Relaxed structures from a DFT study of these cases:
- an O vacancy with added 2 H near the interface of amorphous Al2O3 on amorphous InGaZn4O7
- an O vacancy near the interface of amorphous Al2O3 on amorphous InGaZn4O7

They can include metastable forms and reference structures, such as a clean host or a free molecule. Learned potentials proposed many of the starting structures, and made any amorphous part.

A periodic cell (Al52Ga11H2In11O154Zn44, charge +2), relaxed in r2SCAN:
274
Lattice="11 0 0 0 11 0 0 0 25.5228" pbc="T T T"
O 2.192 0.313 0.032
Al 3.629 1.351 0.038
Zn 3.584 4.374 0.048
Zn 0.559 1.323 0.173
O 5.528 3.884 0.162
O 8.572 7.759 0.19
Al 10.687 4.584 0.349
Zn 2.329 6.899 0.272
Zn 10.538 7.903 0.43
Zn 5.101 8.646 0.382
Ga 6.658 0.505 0.504
In 7.566 5.831 0.647
O 7.011 9.734 0.597
O 3.213 8.809 0.778
Zn 8.632 2.325 1.393
O 3.003 5.593 1.445
O 6.024 7.207 1.443
O 3.972 1.885 1.697
O 10.432 1.567 1.824
O 6.889 1.373 2.116
O 7.771 3.998 2.051
O 10.85 4.48 2.146
O 0.848 7.615 2.112
In 7.749 8.462 2.136
In 5.724 3.199 2.249
Zn 4.469 6.526 2.371
Zn 1.35 5.727 2.549
O 8.713 6.625 2.606
Zn 2.358 8.867 2.584
Zn 10.686 10.906 2.759
Ga 3.063 0.956 3.013
O 9.539 9.372 3.002
O 1.678 10.676 3.017
Zn 0.34 2.784 3.158
O 4.897 4.878 3.305
Zn 10.471 7.669 3.518
In 8.957 4.818 3.622
O 3.798 7.909 3.623
O 6.962 9.583 3.695
Zn 6.333 0.618 3.828
O 2.165 2.408 3.817
O 4.402 10.983 3.823
O 5.478 2.5 4.386
O 1.951 5.471 4.434
Zn 5.236 8.998 4.412
In 3.442 3.857 4.604
Ga 8.681 10.015 4.641
O 10.211 3.38 4.713
O 10.321 0.183 4.803
Zn 5.772 5.765 4.799
O 0.973 8.424 4.863
Zn 1.128 10.383 5.011
O 9.961 6.352 5.067
Zn 2.629 7.288 5.075
O 7.581 5.011 5.263
O 7.691 0.456 5.353
O 6.394 7.385 5.572
Zn 4.294 0.565 5.678
In 0.382 4.852 5.738
Zn 9.436 1.595 5.899
Ga 8.175 6.861 5.911
O 8.948 8.684 5.917
In 6.454 3.259 6.142
O 4.634 4.689 6.057
O 2.436 0.207 6.208
O 5.014 9.757 6.223
O 1.793 3.546 6.643
In 10.841 8.024 6.589
Zn 6.643 10.774 6.844
Zn 1.449 1.629 6.939
O 3.279 7.691 6.854
O 5.398 1.45 7.053
O 8.209 2.507 7.129
Zn 5.344 8.084 7.156
O 0.581 6.189 7.433
Zn 2.897 9.597 7.386
O 10.685 1.437 7.627
O 8.681 6.81 7.759
O 0.896 9.329 7.773
Zn 4.631 5.13 7.929
O 6.214 4.07 8.171
Zn 2.298 6.867 8.274
O 6.827 9.596 8.378
Zn 4.178 1.261 8.536
Ga 1.917 3.798 8.481
Zn 9.687 2.848 8.556
O 5.542 6.764 8.557
Zn 6.992 2.398 8.736
Zn 0.072 10.821 8.668
Zn 7.282 5.614 8.804
O 2.513 2.103 8.929
Zn 10.212 5.716 8.898
O 3.913 10.291 9.004
O 3.064 5.101 9.08
In 8.444 8.476 9.093
O 0.35 4.014 9.386
O 8.755 4.457 9.364
O 9.48 10.16 9.724
Zn 5.768 10.469 9.78
O 5.658 1.506 9.901
O 2.535 7.632 10.009
O 8.486 2.035 10.09
O 10.424 7.159 10.203
Zn 5.628 7.518 10.26
O 1.134 10.978 10.334
O 7.515 7.121 10.42
In 2.794 9.616 10.707
Ga 8.443 0.35 10.801
In 2.145 1.687 11.029
Ga 1.05 7.271 11.043
Ga 8.37 3.703 11.108
Zn 3.175 4.999 11.062
Zn 0.308 4.376 11.346
O 7.004 10.321 11.317
Ga 5.403 2.533 11.402
O 6.543 4.014 11.367
O 3.686 3.219 11.504
O 4.771 8.631 11.54
Zn 10.723 10.021 11.454
Zn 8.96 6.95 11.742
O 3.55 0.27 11.783
O 9.552 4.976 11.845
H 5.439 9.298 11.795
O 1.643 5.747 12.019
O 1.158 8.818 12.021
O 0.636 2.639 12.107
O 9.563 0.366 12.26
H 5.016 6.03 12.355
O 9.39 8.65 12.622
O 8.41 2.694 12.868
Zn 6.489 5.31 12.86
Zn 7.857 9.712 13.043
O 5.626 1.647 13.109
Ga 10.117 1.967 13.123
Zn 4.811 7.438 13.308
Al 4.124 0.526 13.414
O 8.004 6.254 13.631
Zn 10.994 8.571 13.692
Zn 9.647 5.251 13.811
O 2.983 7.487 13.867
Ga 7.093 2.432 14.129
Zn 4.282 3.256 14.107
Al 1.936 6.044 14.056
O 3.142 1.671 14.195
Zn 1.511 2.688 14.155
O 2.695 4.421 14.204
O 0.17 6.661 14.187
O 6.319 8.299 14.159
O 0.195 1.181 14.327
O 4.222 9.986 14.336
O 10.508 3.685 14.392
O 6.164 4.074 14.357
O 7.188 10.643 14.591
O 1.232 9.6 14.804
Al 2.854 8.909 14.925
Al 7.593 7.323 15.016
Al 5.775 9.76 15.281
Al 0.355 10.978 15.522
O 7.796 1.891 15.748
O 9.115 7.791 15.836
O 1.734 5.979 15.949
O 9.694 10.401 15.924
Al 8.118 0.183 15.977
O 4.317 5.698 15.981
Al 0.099 6.73 16.037
Al 10.734 3.759 16.125
Al 2.91 4.448 16.142
Al 5.878 4.775 16.091
O 1.473 3.233 16.244
O 4.563 3.235 16.153
O 6.804 6.374 16.241
O 5.328 0.152 16.559
O 10.063 5.394 16.567
O 3.194 8.398 16.567
O 6.461 8.921 16.707
O 0.897 0.521 17.019
O 7.378 4.141 16.992
Al 9.742 8.973 16.984
Al 4.824 1.779 17.122
O 0.341 8.198 17.064
O 9.832 2.836 17.252
Al 3.538 6.489 17.43
Al 1.601 1.976 17.529
Al 7.945 2.506 17.548
Al 8.534 5.347 17.56
O 7.745 0.072 17.727
Al 6.436 7.468 17.816
Al 1.933 8.653 17.825
O 3.271 1.524 17.937
O 3.049 4.738 17.915
Al 6.101 10.265 18.001
O 6.149 2.335 18.207
O 5.05 6.525 18.427
O 7.797 6.607 18.571
O 2.442 7.204 18.626
O 9.464 9.44 18.671
O 2.22 10.043 18.829
O 1.084 2.935 18.913
O 8.767 1.92 19.137
Al 10.192 3.071 19.121
O 9.178 4.579 19.101
O 5.953 8.818 19.066
O 5.097 0.144 19.334
Al 8.949 0.158 19.266
Al 3.334 0.342 19.26
Al 2.502 4.18 19.476
Al 5.742 3.1 19.73
O 3.936 3.111 20.097
O 6.464 4.692 20.062
O 1.139 5.291 20.066
Al 5.2 5.929 20.093
O 0.728 8.41 20.133
Al 9.999 8.506 20.066
Al 8.192 5.623 20.167
O 10.676 0.259 20.259
Al 2.024 6.961 20.334
Al 1.184 10.141 20.421
O 9.343 6.993 20.476
O 3.572 5.587 20.637
Al 5.029 8.65 20.577
O 7.747 10.796 20.559
O 2.446 0.424 20.793
Al 6.105 0.354 20.888
O 10.542 3.033 20.955
O 3.298 8.347 20.977
O 5.898 2.078 21.159
O 5.855 7.167 21.192
Al 0.577 4.369 21.431
O 9.524 9.19 21.65
Al 10.747 1.43 21.678
O 5.289 9.987 21.669
Al 4.243 2.641 21.851
O 8.373 5.551 22.037
O 2.193 3.764 22.06
O 1.826 6.639 22.142
Al 9.027 7.302 22.199
Al 8.402 10.48 22.233
O 0.954 10.065 22.359
O 9.233 1.125 22.52
Al 3.289 5.346 22.514
Al 2.352 0.318 22.585
Al 2.962 8.084 22.747
O 3.958 1.154 22.781
O 4.714 4.095 22.814
O 6.833 0.328 22.992
O 1.066 1.611 22.955
O 10.796 4.816 22.975
O 7.632 7.944 23.015
Al 5.971 7.232 23.089
O 4.204 6.848 23.167
Al 8.963 4.579 23.344
O 10.427 7.499 23.296
O 7.558 3.384 23.399
Al 10.617 9.318 23.381
Al 5.069 10.569 23.395
Al 7.9 1.664 23.544
O 3.255 9.854 23.503
Al 0.805 6.361 23.656
Al 1.643 3.267 23.782
O 8.964 9.954 23.904
Al 6.045 4.223 23.991
O 2.293 5.107 24.107
O 5.761 8.878 24.105
O 6.525 5.89 24.217
O 1.921 7.88 24.22
Al 7.708 8.891 24.565
O 3.019 2.735 24.762
Al 2.123 9.57 25.024
O 5.057 0.413 25.093
O 0.397 3.162 25.116
O 9.079 4.741 25.129
O 0.298 9.559 25.1
O 8.027 1.479 25.272
O 0.361 6.148 25.441

A periodic cell (Al52Ga11H2In11O154Zn44, charge +2), relaxed in r2SCAN:
274
Lattice="11 0 0 0 11 0 0 0 25.5228" pbc="T T T"
O 2.181 0.305 0.024
Al 3.622 1.337 0.046
Zn 3.581 4.36 0.063
Zn 0.555 1.329 0.169
O 5.527 3.889 0.173
Zn 2.353 6.865 0.228
O 8.563 7.739 0.197
Al 10.681 4.583 0.358
Zn 10.537 7.896 0.447
Zn 5.092 8.637 0.37
Ga 6.658 0.499 0.497
O 7.008 9.728 0.583
In 7.548 5.816 0.657
O 3.204 8.795 0.767
Zn 8.613 2.333 1.399
O 2.983 5.587 1.448
O 5.997 7.196 1.447
O 3.948 1.867 1.709
O 10.42 1.577 1.816
O 6.867 1.376 2.103
O 7.745 4.002 2.075
O 0.805 7.61 2.136
In 7.726 8.45 2.123
O 10.827 4.478 2.158
In 5.694 3.193 2.26
Zn 4.439 6.523 2.384
Zn 1.327 5.729 2.546
Zn 2.32 8.863 2.55
O 8.673 6.62 2.648
Zn 10.682 10.902 2.724
Ga 3.033 0.95 3.032
O 9.514 9.382 2.952
O 1.657 10.661 3.02
Zn 0.314 2.786 3.166
O 4.839 4.865 3.313
Zn 10.415 7.668 3.536
O 3.738 7.908 3.617
In 8.905 4.81 3.669
O 6.922 9.597 3.652
Zn 6.275 0.641 3.81
O 2.135 2.4 3.833
O 4.366 10.973 3.848
Zn 5.21 8.978 4.341
O 5.458 2.51 4.381
O 1.911 5.457 4.444
In 3.408 3.841 4.65
Ga 8.655 10.051 4.564
O 10.172 3.368 4.735
O 10.294 0.191 4.764
Zn 5.787 5.666 4.781
O 0.858 8.404 4.897
Zn 2.52 7.307 5.039
Zn 1.067 10.357 5.023
O 9.879 6.34 5.111
O 7.675 0.496 5.278
O 7.554 4.941 5.361
O 6.332 7.331 5.509
Zn 4.236 0.477 5.72
In 0.342 4.851 5.755
O 8.851 8.722 5.844
Zn 9.437 1.601 5.881
Ga 8.109 6.897 5.923
O 4.664 4.622 6.1
O 2.384 0.163 6.217
In 6.417 3.167 6.214
O 5.069 9.688 6.19
O 1.785 3.564 6.643
In 10.697 8.031 6.633
Zn 6.635 10.685 6.705
O 3.171 7.687 6.829
O 5.361 1.427 7.023
Zn 1.474 1.634 6.972
Zn 5.157 7.977 7.036
O 8.142 2.385 7.196
O 0.487 6.188 7.439
Zn 2.748 9.579 7.473
O 10.675 1.468 7.599
O 8.63 7.02 7.787
O 0.779 9.355 7.75
Zn 4.576 5.259 7.895
O 6.159 4.146 8.272
Zn 2.184 6.842 8.254
Zn 9.672 2.889 8.524
Ga 1.929 3.802 8.498
O 5.582 6.838 8.508
Zn 4.211 1.187 8.566
Zn 7.232 1.395 8.618
O 7.031 10.306 8.557
Zn 0.048 10.866 8.692
O 2.54 2.101 8.883
Zn 7.328 5.774 8.853
O 3.898 10.277 8.935
H 6.124 3.554 9.033
Zn 10.236 5.74 8.971
O 3.05 5.13 9.059
In 8.253 8.687 9.157
O 8.743 4.508 9.29
O 0.357 3.996 9.409
O 9.564 10.149 9.82
O 5.694 1.516 9.887
O 2.458 7.669 9.922
O 8.59 2.005 10.069
Zn 5.646 10.355 10.193
O 1.185 0.003 10.308
O 10.477 7.111 10.305
Zn 5.418 7.236 10.397
O 7.463 7.208 10.425
In 2.824 9.618 10.673
Ga 8.607 0.388 10.947
In 2.169 1.729 11
Ga 8.415 3.665 11.017
Zn 3.425 5.146 11.077
Ga 1.113 7.264 11.097
O 6.587 4.013 11.32
O 4.776 8.819 11.258
Ga 5.414 2.531 11.383
Zn 0.386 4.414 11.372
O 7.16 10.421 11.422
O 3.714 3.247 11.452
H 4.79 6.053 11.525
Zn 10.825 10.014 11.479
O 3.591 0.325 11.743
Zn 8.988 7.013 11.69
O 9.555 4.937 11.815
O 1.738 5.75 12.046
O 1.24 8.821 12.062
O 0.733 2.692 12.169
O 9.804 0.436 12.308
O 9.429 8.677 12.652
O 8.417 2.647 12.842
Zn 6.825 5.121 12.872
O 5.649 1.657 13.093
Zn 4.782 8.147 13.054
Zn 7.802 9.624 13.076
Ga 10.184 2.058 13.183
Al 4.161 0.538 13.374
O 8.073 6.311 13.615
Zn 0.021 8.603 13.719
Zn 9.767 5.358 13.762
O 3.105 7.53 13.85
Al 2.067 6.072 14.029
Ga 7.134 2.351 14.132
Zn 1.602 2.698 14.147
Zn 4.338 3.246 14.104
O 6.403 8.376 14.115
O 3.205 1.646 14.232
O 2.763 4.422 14.221
O 0.272 6.686 14.208
O 4.277 9.974 14.292
O 10.483 3.738 14.381
O 6.22 4.048 14.355
O 0.222 1.294 14.452
O 7.222 10.717 14.613
O 1.275 9.643 14.811
Al 2.878 8.917 14.945
Al 7.608 7.355 15.01
Al 5.823 9.818 15.301
Al 0.399 0.012 15.554
O 7.846 1.912 15.778
O 9.113 7.823 15.834
O 9.744 10.416 15.942
Al 8.178 0.204 15.999
O 4.364 5.681 16.011
O 1.856 6.022 15.959
O 4.606 3.23 16.148
Al 10.761 3.76 16.105
Al 5.925 4.787 16.083
Al 0.217 6.721 16.056
O 1.504 3.257 16.244
Al 2.976 4.436 16.151
O 6.815 6.396 16.212
O 5.336 0.159 16.565
O 10.143 5.417 16.58
O 3.228 8.436 16.582
O 6.459 8.923 16.7
O 7.426 4.175 16.992
Al 9.774 8.972 16.982
O 0.935 0.523 17.066
Al 4.852 1.787 17.131
O 0.38 8.207 17.058
O 9.866 2.865 17.258
Al 3.547 6.477 17.425
Al 1.629 1.997 17.534
Al 7.978 2.545 17.554
Al 8.603 5.363 17.563
O 7.763 0.051 17.735
Al 6.449 7.465 17.803
Al 1.967 8.667 17.836
O 3.299 1.542 17.946
O 3.077 4.723 17.93
Al 6.117 10.263 18.006
O 6.182 2.353 18.208
O 5.061 6.538 18.433
O 7.819 6.609 18.555
O 2.452 7.201 18.621
O 9.495 9.439 18.671
O 1.109 2.938 18.927
O 2.253 10.043 18.852
O 8.798 1.919 19.124
Al 10.222 3.075 19.124
O 9.204 4.583 19.11
O 5.975 8.82 19.069
O 5.117 0.155 19.334
Al 8.967 0.156 19.263
Al 3.351 0.359 19.27
Al 2.521 4.18 19.491
Al 5.76 3.102 19.735
O 3.955 3.103 20.112
O 6.477 4.697 20.061
O 1.146 5.293 20.065
Al 5.207 5.93 20.09
O 0.742 8.412 20.139
Al 10.014 8.508 20.07
Al 8.2 5.625 20.163
O 10.689 0.258 20.268
Al 2.031 6.96 20.331
Al 1.199 10.146 20.427
O 9.348 6.997 20.475
O 3.581 5.579 20.639
Al 5.041 8.647 20.573
O 7.766 10.8 20.561
O 2.456 0.434 20.803
Al 6.123 0.351 20.889
O 10.553 3.034 20.959
O 3.31 8.339 20.977
O 5.924 2.078 21.164
O 5.86 7.164 21.194
Al 0.579 4.378 21.433
Al 10.756 1.431 21.683
O 9.533 9.189 21.654
O 5.298 9.987 21.665
Al 4.272 2.631 21.857
O 8.376 5.551 22.035
O 2.189 3.773 22.067
O 1.829 6.632 22.141
Al 9.028 7.301 22.197
Al 8.414 10.481 22.236
O 0.961 10.066 22.368
O 9.242 1.126 22.528
Al 3.291 5.341 22.515
Al 2.36 0.32 22.592
Al 2.967 8.08 22.742
O 3.972 1.149 22.785
O 4.717 4.088 22.821
O 6.84 0.324 22.994
O 1.073 1.612 22.963
O 10.792 4.821 22.978
O 7.635 7.939 23.016
Al 5.973 7.227 23.087
O 4.206 6.842 23.171
Al 8.96 4.583 23.349
O 10.425 7.496 23.296
O 7.557 3.384 23.403
Al 10.62 9.313 23.384
Al 5.072 10.564 23.393
Al 7.904 1.665 23.545
O 3.261 9.85 23.501
Al 0.798 6.359 23.652
Al 1.649 3.266 23.785
O 8.968 9.947 23.909
Al 6.045 4.22 23.998
O 2.3 5.109 24.116
O 5.76 8.871 24.099
O 6.527 5.886 24.219
O 1.917 7.878 24.208
Al 7.711 8.882 24.565
O 3.022 2.727 24.767
Al 2.117 9.562 25.016
O 5.052 0.405 25.096
O 0.402 3.169 25.119
O 9.072 4.733 25.14
O 0.295 9.546 25.107
O 8.028 1.479 25.273
O 0.36 6.145 25.443

A periodic cell (Al52Ga11H2In11O154Zn44), relaxed in r2SCAN:
274
Lattice="11 0 0 0 11 0 0 0 25.5228" pbc="T T T"
Al 3.612 1.351 0.013
Zn 3.552 4.385 0.05
O 5.497 3.877 0.149
Zn 0.544 1.329 0.193
O 8.555 7.754 0.168
Al 10.663 4.573 0.344
Zn 2.233 6.956 0.373
Zn 5.074 8.627 0.383
Ga 6.628 0.486 0.505
Zn 10.499 7.892 0.464
O 6.995 9.719 0.588
In 7.539 5.802 0.67
O 3.19 8.839 0.776
Zn 8.606 2.288 1.41
O 2.977 5.591 1.438
O 5.978 7.202 1.419
O 3.95 1.867 1.669
O 10.408 1.536 1.804
O 7.736 3.944 2.041
O 6.856 1.349 2.109
O 10.837 4.455 2.13
O 0.865 7.595 2.099
In 7.733 8.43 2.139
In 5.688 3.178 2.266
Zn 4.455 6.496 2.387
O 8.6 6.542 2.512
Zn 1.339 5.675 2.587
Zn 2.38 8.87 2.615
Zn 10.678 10.879 2.755
Ga 3.061 0.95 3.014
O 9.547 9.318 2.992
O 1.673 10.669 2.982
Zn 0.32 2.756 3.165
O 4.871 4.849 3.317
In 8.937 4.791 3.605
Zn 10.55 7.693 3.576
O 3.798 7.895 3.627
O 6.974 9.576 3.69
Zn 6.345 0.594 3.828
O 2.151 2.396 3.799
O 4.406 10.952 3.784
O 5.437 2.455 4.415
Zn 5.229 9.006 4.413
O 1.932 5.471 4.454
Ga 8.693 10.002 4.646
O 10.186 3.344 4.702
In 3.405 3.844 4.673
O 10.328 0.163 4.781
Zn 5.771 5.767 4.793
O 1 8.442 4.881
O 9.936 6.351 4.977
Zn 1.156 10.409 5.001
Zn 2.637 7.264 5.099
O 7.571 4.996 5.25
O 7.707 0.456 5.341
O 6.418 7.399 5.536
Zn 4.338 0.642 5.633
In 0.342 4.851 5.764
Zn 9.448 1.621 5.864
Ga 8.202 6.855 5.882
O 8.971 8.691 5.941
In 6.463 3.271 6.147
O 4.661 4.702 6.067
O 2.482 0.249 6.16
O 5.011 9.788 6.221
O 1.856 3.561 6.623
In 10.885 8.105 6.645
Zn 6.654 10.797 6.847
Zn 1.459 1.654 6.88
O 3.324 7.694 6.854
O 5.434 1.462 7.074
O 8.222 2.507 7.131
Zn 5.377 8.082 7.125
Zn 2.994 9.637 7.337
O 0.6 6.241 7.428
O 10.712 1.454 7.602
O 8.675 6.764 7.73
O 1.009 9.384 7.8
Zn 4.647 5.142 7.938
O 6.222 4.069 8.196
Zn 2.326 6.895 8.28
O 6.841 9.618 8.377
Zn 4.193 1.279 8.532
Zn 9.706 2.884 8.517
Ga 1.944 3.808 8.472
O 5.568 6.779 8.547
Zn 7.007 2.388 8.727
Zn 0.12 10.859 8.661
Zn 7.298 5.619 8.781
Zn 10.237 5.73 8.869
O 2.55 2.132 8.973
In 8.478 8.484 9.011
O 3.949 10.314 9.014
O 3.083 5.114 9.098
O 0.374 4.022 9.383
O 8.776 4.48 9.374
O 9.515 10.167 9.717
Zn 5.796 10.487 9.787
O 5.673 1.522 9.918
O 2.592 7.633 10.035
O 8.522 2.054 10.09
O 10.475 7.145 10.216
Zn 5.665 7.565 10.231
O 1.142 0.002 10.362
O 7.549 7.165 10.404
In 2.809 9.638 10.685
Ga 8.47 0.359 10.76
In 2.163 1.712 11.042
Ga 8.394 3.722 11.095
Zn 3.212 5.016 11.062
Ga 1.098 7.263 11.051
Zn 0.328 4.39 11.328
O 7.026 10.365 11.332
Ga 5.427 2.541 11.413
O 6.571 4.017 11.394
Zn 10.733 9.999 11.423
O 3.723 3.248 11.609
O 4.809 8.644 11.555
Zn 8.993 6.971 11.7
O 3.556 0.281 11.802
H 5.484 9.305 11.813
O 9.572 4.987 11.855
O 1.183 8.82 12.026
O 0.639 2.65 12.132
O 1.671 5.747 12.062
O 9.55 0.342 12.272
H 5.012 6.01 12.391
O 9.421 8.642 12.642
O 8.425 2.699 12.884
Zn 6.509 5.328 12.858
Zn 7.97 9.821 13.023
O 5.632 1.651 13.14
Ga 10.12 1.955 13.108
Zn 4.807 7.435 13.278
Al 4.122 0.536 13.431
O 8.011 6.259 13.65
Zn 0.035 8.569 13.682
Zn 9.66 5.269 13.803
O 2.989 7.491 13.888
Zn 4.273 3.267 14.047
Ga 7.1 2.449 14.132
Al 1.948 6.046 14.057
O 3.135 1.672 14.224
Zn 1.502 2.699 14.153
O 2.695 4.424 14.239
O 0.19 6.668 14.226
O 6.27 8.258 14.216
O 0.173 1.197 14.352
O 10.523 3.714 14.411
O 6.167 4.084 14.361
O 4.221 9.997 14.351
O 7.203 10.603 14.606
O 1.242 9.613 14.821
Al 2.863 8.918 14.931
Al 7.585 7.323 15.022
Al 5.777 9.731 15.277
Al 0.355 10.985 15.531
O 7.785 1.88 15.756
O 9.089 7.803 15.86
O 9.697 10.41 15.942
Al 8.112 0.175 15.985
O 4.334 5.697 15.997
O 1.77 5.994 15.988
O 4.558 3.232 16.144
Al 10.733 3.771 16.136
Al 2.933 4.428 16.149
Al 5.88 4.766 16.085
Al 0.128 6.722 16.062
O 1.471 3.24 16.262
O 6.849 6.354 16.279
O 5.328 0.149 16.562
O 10.065 5.407 16.595
O 3.195 8.409 16.578
O 6.436 8.915 16.73
O 0.896 0.522 17.033
O 7.372 4.127 16.992
Al 9.74 8.974 16.986
Al 4.817 1.775 17.109
O 0.339 8.204 17.072
O 9.832 2.831 17.252
Al 3.511 6.485 17.418
Al 1.596 1.98 17.536
Al 7.942 2.505 17.546
Al 8.492 5.379 17.537
O 7.738 0.059 17.735
Al 6.419 7.473 17.833
Al 1.933 8.659 17.828
O 3.267 1.522 17.938
O 3.057 4.725 17.927
Al 6.087 10.265 18.007
O 6.14 2.326 18.204
O 5.025 6.54 18.433
O 7.771 6.613 18.603
O 2.424 7.202 18.625
O 9.46 9.433 18.675
O 2.217 10.043 18.837
O 1.075 2.933 18.924
O 8.759 1.915 19.133
Al 10.176 3.078 19.113
O 9.151 4.577 19.082
O 5.946 8.824 19.083
O 5.088 0.145 19.344
Al 8.939 0.152 19.265
Al 3.327 0.347 19.268
Al 2.496 4.181 19.49
Al 5.727 3.087 19.724
O 3.924 3.092 20.098
O 6.443 4.68 20.052
O 1.119 5.296 20.057
Al 5.183 5.919 20.087
O 0.721 8.414 20.136
Al 9.993 8.495 20.066
Al 8.182 5.617 20.164
O 10.664 0.261 20.257
Al 2.009 6.96 20.333
Al 1.171 10.143 20.428
O 9.357 6.973 20.477
O 3.554 5.572 20.628
Al 5.015 8.636 20.581
O 7.738 10.792 20.555
O 2.433 0.419 20.799
Al 6.098 0.345 20.905
O 10.514 3.041 20.945
O 3.287 8.332 20.977
O 5.892 2.073 21.157
O 5.841 7.153 21.187
Al 0.552 4.377 21.423
O 9.508 9.183 21.639
Al 10.727 1.438 21.672
O 5.273 9.974 21.667
Al 4.238 2.629 21.85
O 2.168 3.764 22.034
O 8.348 5.548 22.027
O 1.812 6.636 22.137
Al 9.018 7.294 22.196
Al 8.393 10.473 22.228
O 0.931 10.066 22.364
O 9.215 1.124 22.513
Al 3.268 5.334 22.51
Al 2.331 0.316 22.596
O 3.945 1.143 22.773
O 4.698 4.087 22.801
Al 2.953 8.065 22.754
O 1.05 1.619 22.929
O 6.817 0.32 22.968
O 10.767 4.82 22.961
O 7.618 7.944 23.001
Al 5.962 7.217 23.088
O 4.195 6.828 23.154
Al 8.935 4.579 23.343
O 10.422 7.494 23.281
O 7.534 3.375 23.385
Al 10.603 9.307 23.392
Al 5.049 10.544 23.394
Al 7.878 1.657 23.541
O 3.241 9.835 23.485
Al 0.801 6.355 23.666
Al 1.627 3.268 23.77
O 8.95 9.948 23.895
Al 6.022 4.215 23.993
O 2.261 5.09 24.085
O 5.741 8.863 24.097
O 6.523 5.877 24.201
O 1.921 7.859 24.229
Al 7.693 8.882 24.565
O 3.013 2.741 24.736
Al 2.104 9.563 25.015
O 5.037 0.4 25.073
O 0.381 3.159 25.096
O 9.057 4.727 25.119
O 0.282 9.533 25.101
O 7.994 1.462 25.263
O 0.328 6.142 25.433
O 2.166 0.324 25.467
